Relaxed structures: Im-3m Na(111) on R-3 Mo3Te4(10-11)

5 cells of Na(111) on 3 of Mo3Te4(10-11), with [1-21] along [1-210]; the film is strained by +0.3% and −0.2% in the plane and +0.3% along its normal. The learned potential PET-MAD placed the film on the substrate, for up to three pairs of terminations. DFT then relaxed up to 6 Å on each side of the interface, with the rest of the substrate held and the rest of the film rigid, and the same atoms of each slab alone.

The interface (Mo36Na50Te48), relaxed in r2SCAN+rVV10:
134
Lattice="-7.424 7.1072 0 -6.494 -14.2145 0 0 0 38.4" pbc="T T F"
Te -5.327 -10.482 7.293
Te -5.637 -3.375 7.293
Te -5.947 3.732 7.293
Te -8.781 -9.19 7.969
Te -9.091 -2.083 7.969
Te -1.977 -2.083 7.969
Te -11.797 -6.829 8.264
Te -4.683 -6.829 8.264
Mo -10.443 -4.419 8.299
Mo -3.329 -4.419 8.299
Te -4.993 0.279 8.264
Mo -3.639 2.688 8.299
Te -8.207 -5.779 9.132
Te -8.517 1.329 9.132
Te -1.403 1.329 9.132
Mo -11.112 -9.379 9.447
Mo -11.422 -2.272 9.447
Mo -4.308 -2.272 9.447
Mo -5.349 -11.711 9.738
Mo -5.659 -4.604 9.738
Mo -5.969 2.504 9.738
Mo -8.88 -10.524 10.361
Mo -9.19 -3.417 10.361
Mo -2.076 -3.417 10.361
Mo -10.566 -5.809 10.608
Mo -3.452 -5.809 10.608
Mo -3.762 1.299 10.608
Te -6.319 -9.368 10.906
Te -6.629 -2.261 10.906
Te -6.939 4.846 10.906
Te -9.881 -8.341 11.752
Te -10.191 -1.233 11.752
Te -3.077 -1.233 11.752
Mo -11.504 -3.635 11.858
Mo -4.39 -3.635 11.858
Mo -4.7 3.473 11.858
Te -12.861 -6.003 12.081
Te -5.747 -6.003 12.081
Te -6.057 1.104 12.081
Te -8.794 -11.878 12.738
Te -9.104 -4.771 12.738
Te -9.414 2.336 12.738
Te -5.124 -10.091 14.413
Te -5.434 -2.984 14.413
Te -5.744 4.123 14.413
Te -1.682 -1.774 15.001
Te -8.464 -8.88 15.09
Te -8.756 -1.773 15.141
Mo -3.035 -4.12 15.343
Mo -3.331 2.975 15.321
Te -11.452 -6.491 15.433
Mo -10.135 -4.119 15.363
Te -4.659 0.597 15.395
Te -4.325 -6.489 15.566
Te -7.872 -5.378 16.223
Te -8.232 1.647 16.239
Te -7.6 -12.529 16.258
Mo -10.812 -9.052 16.488
Mo -3.969 -1.915 16.534
Mo -11.105 -1.953 16.553
Mo -5.679 2.784 16.733
Mo -12.454 -4.31 16.794
Mo -5.259 -4.258 16.926
Mo -1.728 -3.075 17.417
Mo -8.638 -10.227 17.49
Mo -8.899 -3.11 17.533
Mo -3.436 1.682 17.702
Mo -10.25 -5.405 17.759
Mo -3.021 -5.351 17.825
Te -6.656 5.183 17.851
Te -6.044 -9.064 17.953
Te -6.285 -1.902 18.041
Te -2.505 -0.78 18.726
Na -7.379 -6.566 18.783
Mo -4.489 3.828 18.799
Te -9.719 -8.011 18.862
Mo -11.21 -3.23 18.862
Mo -3.933 -3.097 18.897
Te -9.845 -0.863 18.871
Te -5.804 1.467 19.13
Te -12.625 -5.551 19.286
Te -5.068 -5.447 19.683
Te -9.03 3.027 20.065
Te -8.854 -11.401 20.15
Te -9.073 -4.377 20.209
Na -12.311 -8.238 20.649
Na -6.281 -10.062 20.797
Na -6.573 -2.972 20.925
Na -7.95 0.26 20.867
Na -4.316 -0.315 20.992
Na -0.929 0.495 21.23
Na -6.308 2.946 21.741
Na -9.158 -8.506 21.825
Na -10.397 -1.888 21.81
Na -3.806 -4.304 22.179
Na -11.333 -5.298 22.254
Na -5.824 -6.944 22.706
Na -1.529 -2.333 22.89
Na -3.269 2.59 23.122
Na -8.215 -4.378 23.9
Na -6.486 -10.342 24.247
Na -12.177 -8.595 24.2
Na -4.83 -0.685 24.191
Na -9.44 0.786 24.274
Na -1.042 0.514 25.213
Na -8.933 -7.856 25.333
Na -10.79 -2.273 25.424
Na -6.525 2.233 25.37
Na -4.901 -3.903 25.463
Na -5.78 -7.009 26.501
Na -11.533 -5.588 26.501
Na -1.698 -2.745 26.501
Na -7.451 -1.323 26.501
Na -3.368 2.941 26.501
Na -6.583 -10.329 27.749
Na -8.254 -4.643 27.749
Na -4.171 -0.379 27.749
Na -9.924 1.043 27.749
Na -5.842 5.307 27.749
Na -9.055 -7.961 29.05
Na -4.972 -3.696 29.05
Na -10.725 -2.275 29.05
Na -0.89 0.568 29.05
Na -6.643 1.99 29.05
Na -5.773 -7.008 30.039
Na -11.526 -5.587 30.039
Na -1.69 -2.744 30.039
Na -7.444 -1.322 30.039
Na -3.361 2.942 30.039
Na -6.571 -10.329 31.222
Na -8.242 -4.643 31.222
Na -4.159 -0.379 31.222
Na -9.912 1.042 31.222
Na -5.83 5.307 31.222

The strained slab of Im-3m Na(111) alone (Na50), relaxed in r2SCAN+rVV10:
50
Lattice="-7.424 7.1072 0 -6.494 -14.2145 0 0 0 24" pbc="T T F"
Na -6.494 -10.266 6.722
Na -8.379 -4.481 6.72
Na -4.437 -0.248 6.721
Na -9.78 0.9 6.725
Na -5.775 5.253 6.739
Na -0.974 0.565 7.846
Na -9.028 -7.89 7.94
Na -4.945 -3.727 7.879
Na -10.771 -2.249 8.17
Na -6.702 2.077 8.196
Na -5.799 -6.966 8.895
Na -11.595 -5.617 8.885
Na -1.766 -2.699 8.881
Na -7.438 -1.333 8.916
Na -3.344 2.986 8.882
Na -6.585 -10.317 10.227
Na -8.284 -4.63 10.231
Na -4.192 -0.347 10.221
Na -9.937 1.059 10.234
Na -5.871 5.31 10.23
Na -9.077 -7.956 11.496
Na -4.986 -3.69 11.476
Na -0.907 0.578 11.455
Na -10.736 -2.267 11.595
Na -6.66 1.992 11.611
Na -5.79 -7.01 12.559
Na -11.543 -5.588 12.559
Na -1.708 -2.745 12.559
Na -7.461 -1.324 12.559
Na -3.378 2.94 12.559
Na -6.593 -10.329 13.807
Na -8.264 -4.644 13.807
Na -4.181 -0.379 13.807
Na -9.934 1.042 13.807
Na -5.852 5.306 13.807
Na -9.064 -7.961 15.108
Na -4.982 -3.697 15.108
Na -10.735 -2.276 15.108
Na -0.9 0.567 15.108
Na -6.653 1.989 15.108
Na -5.783 -7.009 16.097
Na -11.536 -5.588 16.097
Na -1.7 -2.745 16.097
Na -7.454 -1.323 16.097
Na -3.371 2.941 16.097
Na -6.581 -10.33 17.28
Na -8.252 -4.644 17.28
Na -4.169 -0.38 17.28
Na -9.922 1.042 17.28
Na -5.84 5.306 17.28
